Relaxed point defects in Fe3Rh (P4/mmm)

Each is one defect in a periodic cell, named by the atoms that it adds and removes. Nearby atoms may have rearranged, and its site needn't be the most stable one. Unless it was free, the lattice is the bulk crystal's, which may come from another functional.

One Fe vacancy (Fe47Rh16, net moment 152.8 μB), relaxed in r2SCAN:
63
Lattice="5.8427 5.8427 -5.8905 5.8427 -5.8427 -5.8905 -5.8427 -5.8427 -5.8905" pbc="T T T"
Fe 1.466 -7.302 -13.205
Fe 1.466 -4.384 -13.205
Fe 4.376 -4.376 -13.196
Fe 4.384 -1.466 -13.205
Fe 7.302 -1.466 -13.205
Fe 1.417 -1.417 -13.152
Fe 2.921 -5.843 -11.781
Fe 2.908 -2.908 -11.781
Fe 5.843 -2.921 -11.781
Fe 1.466 -7.302 -10.357
Fe 1.466 -4.384 -10.357
Fe 4.376 -4.376 -10.366
Fe 4.384 -1.466 -10.357
Fe 7.302 -1.466 -10.357
Fe 1.417 -1.417 -10.41
Rh 0 -8.777 -8.849
Rh 0 -5.843 -8.836
Rh 2.934 -5.843 -8.823
Rh 0 -2.908 -8.849
Rh 2.921 -2.921 -8.836
Rh 5.843 -2.934 -8.823
Rh 0 0 -8.812
Rh 2.908 0 -8.849
Rh 5.843 0 -8.836
Rh 8.777 0 -8.849
Fe -4.426 -4.426 -7.261
Fe -1.459 -4.377 -7.314
Fe 1.459 -4.377 -7.314
Fe 4.426 -4.426 -7.261
Fe -1.466 -1.466 -7.305
Fe 1.466 -1.466 -7.305
Fe 4.377 -1.459 -7.314
Fe 1.466 1.466 -7.305
Fe 4.377 1.459 -7.314
Fe 4.426 4.426 -7.261
Fe -2.885 -5.843 -5.891
Fe 0 -5.843 -5.891
Fe 2.885 -5.843 -5.891
Fe -2.935 -2.935 -5.891
Fe 0 -2.921 -5.891
Fe 2.935 -2.935 -5.891
Fe 5.843 -2.885 -5.891
Fe 0 0 -5.891
Fe 2.921 0 -5.891
Fe 5.843 0 -5.891
Fe 2.935 2.935 -5.891
Fe 5.843 2.885 -5.891
Fe -4.426 -4.426 -4.52
Fe -1.459 -4.377 -4.467
Fe 1.459 -4.377 -4.467
Fe 4.426 -4.426 -4.52
Fe -1.466 -1.466 -4.476
Fe 1.466 -1.466 -4.476
Fe 4.377 -1.459 -4.467
Fe 1.466 1.466 -4.476
Fe 4.377 1.459 -4.467
Fe 4.426 4.426 -4.52
Rh 0 0 -2.969
Rh -2.921 -2.921 -2.945
Rh 0 -2.908 -2.932
Rh 2.921 -2.921 -2.945
Rh 2.908 0 -2.932
Rh 2.921 2.921 -2.945

One Rh vacancy (Fe48Rh15, net moment 154.3 μB), relaxed in r2SCAN:
63
Lattice="5.8427 5.8427 -5.8905 5.8427 -5.8427 -5.8905 -5.8427 -5.8427 -5.8905" pbc="T T T"
Fe 4.45 -4.45 -16.194
Rh 2.937 -2.937 -14.726
Fe 4.45 -4.45 -13.259
Fe 1.461 -7.308 -13.194
Fe 1.461 -4.377 -13.194
Fe 1.467 -1.467 -13.199
Fe 4.377 -1.461 -13.194
Fe 7.308 -1.461 -13.194
Fe 0 -8.776 -11.767
Fe 2.933 -5.843 -11.795
Fe 0 -2.91 -11.767
Fe 2.921 -2.921 -11.781
Fe 5.843 -2.933 -11.795
Fe 2.91 0 -11.767
Fe 8.776 0 -11.767
Fe 1.465 -7.304 -10.368
Fe 1.465 -4.381 -10.368
Fe 4.376 -4.376 -10.363
Fe 4.381 -1.465 -10.368
Fe 7.304 -1.465 -10.368
Fe -1.393 -1.393 -10.303
Fe 1.393 -1.393 -10.303
Fe 1.393 1.393 -10.303
Rh 0 -8.748 -8.836
Rh 0 -5.843 -8.836
Rh 2.921 -5.843 -8.836
Rh -2.906 -2.906 -8.836
Rh 0 -2.938 -8.836
Rh 2.906 -2.906 -8.836
Rh 5.843 -2.921 -8.836
Rh 2.938 0 -8.836
Rh 5.843 0 -8.836
Rh 8.748 0 -8.836
Rh 2.906 2.906 -8.836
Fe -1.393 -1.393 -7.368
Fe 1.393 -1.393 -7.368
Fe 1.393 1.393 -7.368
Fe -4.376 -4.376 -7.309
Fe -1.465 -4.381 -7.303
Fe 1.465 -4.381 -7.303
Fe 4.376 -4.376 -7.309
Fe 4.381 -1.465 -7.303
Fe 4.381 1.465 -7.303
Fe 4.376 4.376 -7.309
Fe 0 -5.843 -5.891
Fe -2.921 -2.921 -5.891
Fe 0 -2.91 -5.905
Fe 2.921 -2.921 -5.891
Fe 0 0 -5.861
Fe 2.91 0 -5.905
Fe 5.843 0 -5.891
Fe 2.921 2.921 -5.891
Fe -1.461 -4.377 -4.478
Fe 1.461 -4.377 -4.478
Fe -1.467 -1.467 -4.472
Fe 1.467 -1.467 -4.472
Fe 4.377 -1.461 -4.478
Fe 1.467 1.467 -4.472
Fe 4.377 1.461 -4.478
Rh 0 -2.922 -2.945
Rh 0 0 -2.945
Rh 2.922 0 -2.945
Fe 0 0 -0.029
